Relaxed structures: amorphous SiO2/HfO2 with an oxide layer of 75% Nd and 25% Ta

Each slab has the added oxide between SiO2 below and HfO2 above. Learned potentials melted, quenched and relaxed it. DFT then relaxed only its middle, for up to 12 steps.

A slab (Hf24Nd6O110Si24Ta2), relaxed in r2SCAN:
166
Lattice="10.5 0 0 0 10.5 0 0 0 29" pbc="T T F"
O 1.002 2.716 5.094
O 2.278 7.878 5.116
O 2.104 0.169 5.157
O 9.487 4.816 5.211
O 1.642 5.239 5.223
O 3.65 2.209 5.359
O 10.461 9.365 5.419
Si 0.465 4.179 5.636
Si 2.14 1.703 5.709
Si 1.547 9.244 5.698
O 4.192 6.049 5.801
Si 2.596 6.413 5.821
O 9.032 7.354 5.802
O 7.857 9.764 5.765
O 6.905 5.936 5.859
O 5.622 3.816 5.958
O 6.033 1.217 6.131
Si 8.516 5.862 6.072
Si 9.152 8.893 6.23
Si 4.952 2.414 6.307
Si 5.515 5.344 6.474
Si 6.982 0.121 6.833
O 0.287 3.91 7.226
O 2.01 1.713 7.345
O 1.738 9.137 7.301
O 2.138 6.531 7.376
O 8.753 5.523 7.636
O 6.092 9.52 7.663
O 8.085 0.843 7.817
O 4.447 2.524 7.857
O 9.304 9.105 7.866
O 5.449 5.414 8.11
O 3.814 0.083 8.225
Si 2.284 7.912 8.198
Si 9.769 4.477 8.326
Si 3.244 1.565 8.387
O 3.886 8.082 8.447
Si 4.805 9.402 8.634
Si 8.853 10.353 8.851
O 8.88 3.268 9.079
O 10.167 0.333 9.671
Si 5.318 5.348 9.729
O 1.785 7.378 9.67
O 2.787 2.157 9.798
O 10.402 4.903 9.791
O 7.748 10.176 10.011
O 4.829 3.853 10.083
O 5.271 9.518 10.173
O 4.227 6.386 10.326
Si 9.517 3.69 10.528
O 6.697 5.572 10.543
Si 3.404 3.394 10.663
O 2.404 4.669 10.691
Si 2.635 6.345 10.716
Si 6.476 10.206 11.001
Si 10.421 0.768 11.22
O 10.264 2.433 11.262
O 1.464 0.562 11.633
O 5.961 1.143 11.612
O 8.648 4.302 11.717
Si 7.384 5.308 12.011
O 3.748 2.723 12.098
O 2.241 6.866 12.146
O 9.56 0.016 12.349
O 8.122 6.789 12.334
O 7.008 9.385 12.259
O 3.812 0.097 12.604
Si 4.689 1.471 12.602
Si 2.237 0.129 13.004
Nd 0.189 7.355 12.987
Si 7.21 7.999 13.072
O 6.55 4.71 13.232
O 5.78 7.443 13.375
O 0.482 5.235 13.607
O 1.625 9.265 13.572
Nd 0.289 2.982 13.805
O 8.682 2.001 13.931
O 2.118 1.336 14.128
O 5.002 1.915 14.13
O 8.344 8.504 14.161
Ta 8.689 0.115 14.263
Nd 4.8 5.808 14.511
O 2.333 3.728 15.007
O 7.137 0.352 15.193
O 2.814 6.646 15.441
O 0.158 7.257 15.361
O 9.993 0.113 15.543
Ta 3.483 2.281 15.49
Nd 7.05 2.605 15.508
Hf 1.151 5.461 15.546
O 10.145 3.857 15.737
Nd 2.109 8.835 15.811
O 4.858 3.687 15.916
O 3.702 0.36 16.093
O 5.979 6.97 16.069
Nd 8.448 7.307 16.437
O 8.475 2.038 17.379
O 3.133 2.484 17.38
O 8.518 5.194 17.389
O 8.543 9.276 17.476
O 0.862 5.221 17.552
O 0.819 9.357 17.583
O 5.785 1.92 17.676
O 0.572 1.966 17.726
O 5.958 9.073 17.725
Hf 9.824 0.29 17.8
Hf 9.861 3.704 17.782
Hf 5.007 7.17 17.815
Hf 4.703 0.114 17.906
O 5.993 5.302 17.905
O 3.423 8.594 17.902
Hf 4.624 3.831 18.15
O 3.548 5.724 18.111
O 8.287 7.237 18.991
O 3.181 0.363 19.182
Hf 1.954 2.035 19.195
Hf 7.284 1.968 19.202
Hf 1.927 5.382 19.247
Hf 7.465 5.407 19.21
Hf 1.909 9.121 19.224
Hf 7.384 9.055 19.198
O 8.509 0.33 19.417
O 8.498 3.643 19.417
O 3.18 3.669 19.57
O 0.641 3.753 19.646
O 5.94 0.25 19.674
O 0.668 0.257 19.689
O 5.932 3.6 19.715
O 1.179 7.25 19.656
O 5.822 7.293 19.672
O 7.119 1.988 21.338
O 7.122 5.495 21.34
O 1.872 8.985 21.35
O 7.12 8.987 21.345
O 1.872 1.993 21.35
O 1.875 5.49 21.357
O 4.592 1.981 21.538
O 9.847 1.991 21.54
O 4.597 5.484 21.547
O 9.848 5.488 21.544
O 4.596 8.982 21.544
O 9.847 8.989 21.538
Hf 0.463 0.238 21.829
Hf 5.71 0.234 21.827
Hf 0.465 3.739 21.838
Hf 5.708 3.733 21.822
Hf 0.466 7.238 21.835
Hf 5.714 7.234 21.832
Hf 3.128 1.98 22.935
Hf 8.375 1.988 22.924
Hf 3.131 5.481 22.94
Hf 8.375 5.488 22.927
Hf 3.128 8.98 22.935
Hf 8.378 8.988 22.927
O 1.836 0.237 23.301
O 7.084 0.244 23.296
O 1.836 3.733 23.313
O 7.083 3.74 23.289
O 1.836 7.24 23.312
O 7.085 7.239 23.306
O 4.279 0.23 23.36
O 9.525 0.238 23.352
O 4.279 3.728 23.357
O 9.523 3.737 23.359
O 4.279 7.23 23.362
O 9.525 7.24 23.353

A slab (Hf24Nd6O110Si24Ta2), relaxed in r2SCAN:
166
Lattice="10.5 0 0 0 10.5 0 0 0 30" pbc="T T F"
O 3.56 4.599 5.46
O 1.228 3.155 5.663
O 6.222 5.467 5.714
O 5.62 2.829 5.787
O 1.014 5.761 5.813
O 0.452 0.403 6.058
Si 5.069 4.354 6.107
Si 2.032 4.522 6.112
O 8.871 6.285 6.128
O 6.392 0.08 6.171
O 6.923 8.059 6.236
O 0.21 8.219 6.318
Si 7.275 6.494 6.469
Si 0.953 1.858 6.624
Si 10.4 6.647 6.614
Si 6.131 1.59 6.738
Si 10.399 9.663 6.99
Si 7.186 9.444 7.05
O 2.431 1.623 7.233
O 8.786 9.761 7.161
O 7.603 1.926 7.298
O 10.278 2.245 7.678
O 4.848 4.446 7.713
O 2.263 4.556 7.724
O 5.017 1.381 7.892
O 8.531 4.134 8.053
O 7.056 6.276 8.061
Si 8.781 2.547 8.185
O 0.083 6.417 8.224
Si 3.51 1.493 8.426
O 0.661 9.747 8.436
O 6.623 9.384 8.585
Si 3.548 4.322 8.683
Si 7.683 5.137 8.992
O 3.064 0.186 9.235
O 3.448 2.837 9.33
Si 1.515 10.446 9.616
O 8.735 2.265 9.782
Si 10.241 6.267 9.781
O 6.495 4.656 10.005
O 3.869 5.184 10.005
O 8.69 5.958 9.952
O 1.012 1.397 10.159
Si 6.764 9.623 10.154
O 8.21 10.35 10.381
O 0.125 7.649 10.495
O 5.6 0.076 10.65
O 0.488 5.082 10.625
Si 8.42 1.288 11.026
Si 5.213 5.128 10.963
O 6.965 8.245 10.966
O 1.512 9.7 11.096
O 5.166 6.606 11.588
Si 0.73 8.408 11.754
O 7.26 1.846 12.005
O 8.847 4.17 12.026
Si 10.396 4.526 12.036
O 9.665 1.008 12.091
Ta 1.387 1.544 12.053
O 5.373 4.103 12.232
O 3.157 1.608 12.33
Si 6.124 7.734 12.256
O 0.848 3.273 12.453
O 1.759 7.559 12.637
Nd 5.228 0.627 12.722
O 10.038 8.951 12.7
O 5.418 8.96 12.996
Hf 7.244 3.625 13.058
O 0.097 5.612 13.256
O 7.125 6.945 13.293
Si 9.9 10.41 13.37
O 0.905 0.556 13.659
O 2.75 5.339 13.713
Si 1.54 6.348 13.72
O 6.024 2.379 14.348
O 8.601 3.19 14.598
O 9.028 0.017 14.662
Nd 4.034 3.814 14.734
O 6.639 4.9 14.733
Si 6.588 6.575 14.817
O 5.123 7.092 15.064
O 1.164 6.884 15.203
O 2.916 1.908 15.552
Nd 9.515 5.554 15.56
Nd 10.168 1.763 15.916
O 7.739 7.137 15.85
Ta 7.012 2.845 16.018
Nd 3.294 7.354 16.256
O 3.932 9.917 16.349
Si 2.814 0.595 16.443
O 3.873 5.088 16.53
O 1.286 10.494 16.466
O 7.803 1.302 16.57
O 0.447 4.059 16.589
O 8.154 4.143 16.897
O 5.504 3.162 17.083
Nd 7.642 9.226 17.229
O 5.523 8.103 17.884
O 9.804 8.751 18.037
O 2.926 0.866 18.139
O 9.972 1 18.112
O 2.51 6.138 18.249
O 9.646 6.054 18.165
O 6.093 0.241 18.325
O 2.533 8.714 18.276
Hf 4.347 4.564 18.389
Hf 0.908 4.816 18.384
O 6.214 5.462 18.54
Hf 4.398 9.674 18.515
Hf 0.815 9.924 18.477
Hf 8.124 4.684 18.8
O 2.405 3.561 18.864
O 10.006 3.691 19.365
O 7.718 8.258 19.433
O 7.641 2.883 19.462
O 4.692 2.94 19.669
Hf 6.024 7.146 19.726
Hf 9.588 7.439 19.741
Hf 6.2 1.54 19.808
Hf 9.493 1.829 19.838
Hf 2.88 1.939 19.866
Hf 2.538 7.329 19.885
O 4.371 8.372 20.112
O 0.799 8.552 20.097
O 0.963 0.859 20.195
O 4.268 5.813 20.202
O 4.349 0.502 20.299
O 0.871 5.956 20.27
O 7.961 0.569 20.366
O 8 5.948 20.365
O 2.64 1.801 21.957
O 6.143 1.805 21.954
O 9.634 1.808 21.958
O 2.656 7.051 21.95
O 6.15 7.054 21.95
O 9.642 7.056 21.956
O 2.649 4.524 22.149
O 2.645 9.775 22.146
O 6.149 9.779 22.145
O 9.647 9.778 22.148
O 6.149 4.526 22.152
O 9.649 4.529 22.16
Hf 0.896 0.391 22.439
Hf 4.397 0.393 22.434
Hf 7.897 0.397 22.437
Hf 0.901 5.639 22.439
Hf 4.4 5.642 22.436
Hf 7.897 5.645 22.442
Hf 2.646 3.055 23.542
Hf 6.145 3.055 23.542
Hf 9.644 3.056 23.547
Hf 2.651 8.304 23.535
Hf 6.15 8.307 23.534
Hf 9.648 8.308 23.54
O 0.89 1.759 23.913
O 4.396 1.762 23.909
O 7.89 1.763 23.915
O 0.906 7.01 23.906
O 4.404 7.012 23.908
O 7.894 7.014 23.914
O 0.9 4.201 23.972
O 4.395 4.205 23.968
O 7.895 4.206 23.972
O 0.898 9.451 23.965
O 4.398 9.454 23.96
O 7.9 9.457 23.962

A slab (Hf24Nd6O110Si24Ta2), relaxed in r2SCAN:
166
Lattice="10.5 0 0 0 10.5 0 0 0 29" pbc="T T F"
O 8.038 7.598 5.031
O 1.297 8.131 5.117
O 9.515 9.741 5.054
O 1.614 5.299 5.234
O 1.598 0.231 5.281
O 8.597 4.931 5.417
O 2.584 2.646 5.531
O 6.602 9.758 5.51
Si 0.568 9.525 5.614
Si 8.099 9.102 5.661
O 4.185 0.449 5.992
O 0.085 3.268 6.029
Si 1.607 3.85 6.039
Si 8.619 6.443 5.995
Si 1.216 6.733 5.958
Si 2.69 1.112 6.114
O 10.165 6.702 6.397
Si 9.147 3.828 6.492
Si 5.559 10.349 6.65
O 7.977 2.748 6.658
O 0.426 9.484 7.241
O 2.138 6.81 7.293
O 8.351 9.051 7.273
O 6.371 1.012 7.397
O 7.773 6.522 7.368
O 2.039 4.202 7.557
O 2.243 1.185 7.683
O 9.152 0.88 7.858
Si 7.746 1.691 7.854
O 5.19 9.317 7.882
O 9.245 4.48 8.001
Si 9.56 9.828 8.028
Si 2.451 5.575 8.305
Si 8.066 5.465 8.549
O 6.657 4.666 8.628
O 4.051 5.562 8.551
Si 5.49 5.657 9.198
O 6.07 7.159 9.156
Si 2.036 1.35 9.297
Si 5.484 8.682 9.327
O 7.617 2.194 9.378
O 9.714 9.477 9.601
O 1.637 5.638 9.66
O 0.953 2.402 9.803
O 3.545 1.688 9.9
O 8.625 5.968 9.947
O 1.69 10.34 9.914
O 4.095 8.342 10.164
O 6.441 9.655 10.154
Nd 10.474 4.427 10.381
Si 0.51 9.502 10.591
O 5.453 5.232 10.791
Si 7.347 2.525 10.915
O 0.796 7.981 11.102
Si 4.164 2.146 11.299
O 5.795 2.198 11.295
O 7.959 3.91 11.343
O 3.571 3.623 11.707
Si 4.204 7.831 11.698
O 8.301 1.523 11.878
Si 4.37 5.004 11.993
O 3.468 6.377 12.044
O 0.058 10.174 12.03
O 8.767 7.88 12.067
Nd 7.367 9.636 12.135
O 5.749 7.751 12.165
Nd 7.471 5.902 12.279
Si 10.308 7.386 12.266
O 10.218 5.796 12.38
O 3.728 1.109 12.476
O 3.358 8.912 12.582
Si 8.895 1.912 13.388
O 5.206 4.951 13.357
Si 3.694 10.274 13.361
O 10.447 1.483 13.694
O 0.206 8.161 13.736
Ta 0.524 10.154 13.898
O 8.803 3.428 13.956
O 5.174 10.136 14.04
O 8.048 0.811 14.231
O 7.324 8.504 14.259
O 2.354 10.394 14.331
O 7.743 5.668 14.893
Si 5.994 9.042 14.998
Nd 4.026 5.935 15.16
O 4.991 7.878 15.409
O 9.98 9.972 15.5
Nd 9.016 7.587 15.559
Ta 8.516 4.193 15.755
O 7.322 2.639 15.998
O 1.985 6.158 16.059
Hf 8.474 0.94 16.234
O 6.64 9.866 16.261
O 9.853 5.439 16.442
O 9.825 2.65 16.452
O 5.015 4.894 16.979
Hf 0.939 6.181 17.645
O 7.59 4.57 17.746
O 10.077 7.916 17.694
Nd 5.87 2.711 17.818
O 7.445 7.666 17.823
O 9.871 0.583 17.896
O 4.696 0.7 17.896
O 1.899 0.782 17.927
O 7.375 0.842 17.992
Hf 0.634 2.384 18.037
O 1.613 4.181 17.972
O 2.077 7.999 18.007
O 4.898 7.863 18.086
Hf 5.977 6.164 18.193
Hf 5.905 9.636 18.262
Hf 0.724 9.53 18.356
O 9.714 5.913 19.332
Hf 3.327 0.854 19.437
O 9.668 2.674 19.379
O 4.223 2.764 19.41
Hf 8.691 7.683 19.402
Hf 2.976 4.323 19.538
Hf 8.492 4.335 19.548
O 4.401 5.848 19.488
Hf 3.381 7.791 19.499
Hf 8.579 0.781 19.559
O 9.719 9.456 19.76
O 4.407 9.602 19.78
O 1.783 2.506 19.948
O 7.169 2.624 19.933
O 1.896 6.127 19.858
O 7.148 6.051 19.94
O 7.171 9.595 19.89
O 1.895 9.627 19.979
O 3.023 0.824 21.597
O 8.274 0.824 21.601
O 3.021 4.324 21.599
O 8.273 4.323 21.603
O 3.024 7.824 21.596
O 8.275 7.822 21.602
O 0.495 0.824 21.79
O 5.745 0.824 21.794
O 0.493 4.324 21.794
O 5.743 4.322 21.793
O 0.494 7.824 21.793
O 5.747 7.823 21.793
Hf 1.609 2.575 22.081
Hf 6.861 2.574 22.086
Hf 1.609 6.075 22.08
Hf 6.86 6.072 22.084
Hf 1.611 9.574 22.078
Hf 6.861 9.573 22.083
Hf 4.274 0.822 23.183
Hf 9.526 0.822 23.184
Hf 4.272 4.321 23.184
Hf 9.524 4.323 23.187
Hf 4.274 7.822 23.18
Hf 9.524 7.823 23.186
O 0.171 2.572 23.607
O 2.978 2.575 23.555
O 5.42 2.573 23.61
O 8.23 2.575 23.561
O 0.171 6.074 23.608
O 2.977 6.078 23.554
O 5.418 6.071 23.606
O 8.228 6.075 23.56
O 0.172 9.574 23.606
O 2.979 9.577 23.553
O 5.42 9.572 23.606
O 8.229 9.576 23.559

A slab (Hf24Nd6O110Si24Ta2), relaxed in r2SCAN:
166
Lattice="10.5 0 0 0 10.5 0 0 0 29" pbc="T T F"
O 3.55 8.438 5.031
O 6.117 7.909 5.092
O 0.806 8.001 5.225
O 8.722 7.001 5.263
O 2.307 5.9 5.472
O 5.354 0.035 5.69
O 6.654 5.325 5.733
Si 2.321 7.546 5.653
Si 4.986 8.916 5.717
Si 7.18 6.887 5.823
O 6.625 2.439 6.094
Si 10.06 7.42 6.129
Si 6.469 0.862 6.615
O 7.717 10.283 6.558
O 0.992 3.598 6.666
Si 6.401 3.985 6.675
Si 1.484 5.181 6.72
O 0.138 6.085 6.89
O 4.889 4.062 7.245
O 9.618 8.591 7.181
O 7.299 7.582 7.308
O 2.421 7.739 7.268
O 4.834 8.659 7.323
Si 8.091 9.01 7.546
O 7.447 4.266 7.875
O 2.571 5.163 7.946
Si 1.266 2.675 8
O 0.709 1.144 8.113
Si 3.432 8.661 8.118
O 2.777 10.134 8.11
O 6.251 1.048 8.239
O 2.889 2.609 8.192
Si 3.678 4.028 8.312
Si 1.518 0.081 9.013
O 8.36 9.365 9.123
Si 7.082 5.144 9.19
O 0.596 3.408 9.294
O 0.602 9.292 9.32
O 8.343 6.131 9.36
O 5.706 5.972 9.582
O 3.78 8.206 9.648
Si 6.081 0.78 9.827
O 3.999 4.195 9.879
O 5.881 9.689 10.044
Si 9.674 9.178 10.098
O 2.082 0.814 10.345
O 4.708 1.49 10.327
O 7.144 3.961 10.293
Si 4.554 5.456 10.725
O 7.29 1.24 10.799
Si 0.203 3.665 10.837
Si 9.072 6.236 10.786
Si 4.745 8.827 10.835
O 10.377 5.282 10.868
O 9.667 7.722 10.879
Si 3.461 0.917 11.195
O 9.751 10.265 11.247
O 9.46 2.729 11.272
O 3.461 6.27 11.555
O 3.867 9.92 11.68
Si 7.041 4.447 11.828
O 1.437 3.55 11.877
O 7.992 5.771 11.934
Si 8.222 1.935 11.962
O 5.507 4.943 12.018
O 5.544 8.026 11.983
O 3.246 1.83 12.497
O 7.306 3.129 12.692
O 0.687 1.289 13.012
Si 1.803 2.411 13.008
Nd 1.163 6.497 12.968
O 8.422 0.875 13.153
Ta 10.238 10.042 13.199
O 1.235 8.888 13.319
O 8.904 8.74 13.438
Nd 6.897 9.534 13.38
O 10.167 5.018 13.519
Nd 4.801 6.49 13.75
O 2.763 5.8 14.401
O 1.988 2.968 14.51
O 5.067 4.53 14.927
Si 9.42 4.683 14.885
O 8.779 3.201 14.993
O 6.232 7.973 15.024
O 10.458 10.369 15.092
O 8.305 5.843 15.206
O 6.08 0.177 15.349
O 0.445 7.302 15.335
O 3.564 8.983 15.275
Hf 3.234 4.178 15.555
Hf 1.491 8.984 15.635
Nd 6.65 2.747 15.862
O 0.129 4.511 16.046
Nd 10.497 1.888 16.241
Ta 5.121 9.319 16.249
O 4.201 2.433 16.302
Hf 7.45 6.9 16.67
Hf 0.663 6.189 17.003
O 8.4 1.787 17.166
O 6.615 5.041 17.227
O 2.57 5.177 17.209
O 1.324 10.204 17.213
O 1.96 7.804 17.313
O 5.634 7.878 17.412
O 8.184 8.638 17.409
O 1.924 2.203 17.848
O 9.102 6.096 17.802
O 4.479 10.245 17.867
Hf 3.961 1.825 18.086
O 6.119 2.375 18.295
O 4.076 3.674 18.936
Hf 5.915 4.448 18.911
Hf 1.597 9.074 18.885
O 0.798 5.758 19.04
Hf 8.159 1.933 19.079
O 9.876 3.318 19.058
O 9.878 0.689 19.176
O 4.836 6.083 19.245
Hf 2.862 5.389 19.251
O 10.407 8.305 19.282
Hf 8.635 9.111 19.261
Hf 9.478 5.23 19.522
Hf 0.939 2.014 19.56
Nd 5.089 8.296 19.634
O 7.398 0.189 19.888
O 2.174 0.348 19.91
O 7.62 3.956 19.919
O 2.681 7.502 19.871
O 7.463 7.531 19.936
O 1.921 3.751 20.089
O 3.658 2.065 21.602
O 8.908 2.062 21.6
O 3.659 5.553 21.6
O 8.908 5.559 21.6
O 3.662 9.054 21.596
O 8.914 9.056 21.6
O 1.129 2.057 21.791
O 6.379 2.059 21.794
O 1.13 5.556 21.791
O 6.38 5.557 21.797
O 1.134 9.057 21.799
O 6.385 9.055 21.789
Hf 2.245 0.309 22.081
Hf 7.497 0.309 22.076
Hf 2.249 3.808 22.083
Hf 7.498 3.808 22.083
Hf 2.249 7.306 22.078
Hf 7.5 7.306 22.082
Hf 4.911 2.057 23.187
Hf 10.16 2.057 23.185
Hf 4.911 5.555 23.188
Hf 10.162 5.556 23.186
Hf 4.913 9.055 23.18
Hf 10.161 9.056 23.187
O 0.805 0.309 23.61
O 3.614 0.309 23.552
O 6.055 0.304 23.602
O 8.862 0.311 23.553
O 0.809 3.805 23.608
O 3.615 3.814 23.561
O 6.059 3.804 23.612
O 8.866 3.814 23.558
O 0.81 7.304 23.608
O 3.618 7.307 23.551
O 6.06 7.309 23.609
O 8.868 7.309 23.557

A slab (Hf24Nd6O110Si24Ta2), relaxed in r2SCAN:
166
Lattice="10.5 0 0 0 10.5 0 0 0 30" pbc="T T F"
O 10.174 3.996 5.466
O 0.719 6.55 5.534
O 10.313 9.225 5.626
O 7.575 3.194 5.768
O 2.319 4.42 5.844
O 6.128 1.006 5.944
O 9.475 1.37 5.857
O 4.923 3.544 6.118
Si 0.816 5 6.098
Si 9.132 2.937 6.174
Si 0.765 8.012 6.237
O 2.261 8.677 6.297
Si 6.217 2.586 6.445
O 4.152 6.164 6.386
Si 10.264 0.127 6.511
O 5.412 8.695 6.52
Si 3.755 4.588 6.617
O 3.888 0.28 6.697
O 1.303 0.606 6.727
Si 5.433 10.312 6.838
Si 2.505 10.096 7.099
Si 4.936 7.294 7.263
O 0.504 5.069 7.696
O 6.242 6.45 7.71
O 9.269 3.171 7.778
O 0.287 7.834 7.782
O 9.679 10.195 7.973
O 6.409 2.52 8.07
O 8.171 8.088 8.131
O 3.454 4.271 8.181
O 6.099 10.469 8.321
Si 9.619 8.668 8.531
Si 9.75 4.507 8.563
O 4.032 7.667 8.567
O 8.523 5.543 8.69
Si 7.463 6.754 8.703
O 2.544 9.824 8.692
Si 6.594 1.3 9.131
O 2.095 2.534 9.559
Si 2.906 3.953 9.642
O 8.074 1.576 9.823
O 9.869 3.824 10.044
O 6.48 7.215 9.985
Si 4.902 7.636 10.034
O 2.022 5.251 10.104
O 9.662 8.551 10.139
Si 2.816 9.356 10.194
O 5.605 1.61 10.345
O 0.008 1.286 10.541
O 4.406 9.12 10.497
Si 9.264 2.374 10.632
Si 1.576 1.564 10.737
O 2.065 7.978 10.689
O 4.037 3.709 10.762
O 2.268 0.127 11.039
O 4.174 6.507 10.975
Si 2.496 6.447 11.117
Si 5.098 2.642 11.479
Si 9.366 8.292 11.771
O 9.733 6.76 12.132
O 7.732 8.494 12.063
O 1.729 2.352 12.189
O 9.158 2.679 12.212
O 4.229 1.571 12.359
O 5.965 3.635 12.357
O 2.223 5.995 12.619
O 10.195 9.392 12.6
O 5.07 8.428 13.002
Nd 10.305 4.916 13.248
Si 2.978 2.021 13.269
Nd 4.682 5.339 13.292
Si 6.654 8.409 13.287
Nd 10.368 0.981 13.424
O 6.77 6.9 14.014
O 2.429 0.777 14.16
O 3.49 3.251 14.165
Nd 3.111 8.825 14.168
O 7.135 9.557 14.346
O 0.412 3.022 14.612
O 8.515 4.934 14.866
O 3.514 6.725 14.969
O 9.888 0.041 15.419
O 5.634 5.026 15.587
O 0.617 5.638 15.632
Ta 7.375 6.044 15.66
O 4.393 9.783 15.766
O 1.317 8.698 16.047
Hf 8.233 9.535 15.967
O 8.576 7.596 16.067
Nd 3.779 1.83 16.259
Hf 0.822 3.63 16.363
Hf 3.943 5.712 16.565
O 2.863 4.017 16.677
O 1.64 1.623 17.016
Ta 0.706 7.04 16.963
O 5.577 7.462 16.966
Si 5.188 9.083 17.005
O 6.603 9.931 17.192
Hf 0.54 10.313 17.213
O 9.772 3.221 17.488
O 7.462 5.532 17.639
O 2.331 6.558 17.742
O 9.063 10.428 17.702
O 10.113 5.949 18.147
O 0.145 8.498 18.236
O 4.202 9.359 18.256
O 4.413 2.178 18.463
O 4.548 5.619 18.53
Hf 8.298 3.796 18.661
O 7.382 2.053 18.865
Hf 6.259 6.402 19.038
O 1.16 0.088 19.204
Hf 7.725 10.399 19.228
O 6.649 8.437 19.459
O 1.486 4.489 19.642
Nd 2.255 2.124 19.68
O 6.54 4.427 19.745
Hf 3.004 5.764 19.886
Hf 5.6 2.531 19.992
Hf 10.436 5.794 20.086
Hf 4.838 9.365 20.11
O 1.479 7.202 20.233
Hf 0.391 8.998 20.218
O 6.121 0.48 20.287
O 9.245 4.149 20.358
O 9.249 10.485 20.441
O 3.928 3.871 20.526
O 4.254 7.393 20.479
O 9.401 7.508 20.512
O 3.661 0.468 20.569
O 2.402 2.21 22.134
O 7.653 2.212 22.139
O 2.394 5.696 22.137
O 7.643 5.696 22.139
O 2.401 9.2 22.136
O 7.653 9.2 22.137
O 4.927 2.205 22.332
O 10.176 2.201 22.329
O 4.92 5.704 22.338
O 10.17 5.698 22.333
O 4.923 9.201 22.333
O 10.177 9.196 22.326
Hf 9.063 0.448 22.619
Hf 3.812 0.454 22.621
Hf 9.053 3.948 22.625
Hf 3.806 3.952 22.624
Hf 9.058 7.447 22.622
Hf 3.806 7.451 22.624
Hf 1.144 2.201 23.717
Hf 6.395 2.204 23.721
Hf 1.139 5.696 23.721
Hf 6.39 5.701 23.725
Hf 1.143 9.197 23.717
Hf 6.393 9.201 23.719
O 10.495 0.447 24.144
O 2.434 0.453 24.085
O 5.246 0.452 24.147
O 7.686 0.453 24.086
O 2.43 3.95 24.095
O 7.68 3.952 24.1
O 2.431 7.449 24.092
O 7.683 7.449 24.09
O 10.492 7.449 24.149
O 10.489 3.948 24.151
O 5.239 3.952 24.153
O 5.242 7.456 24.154
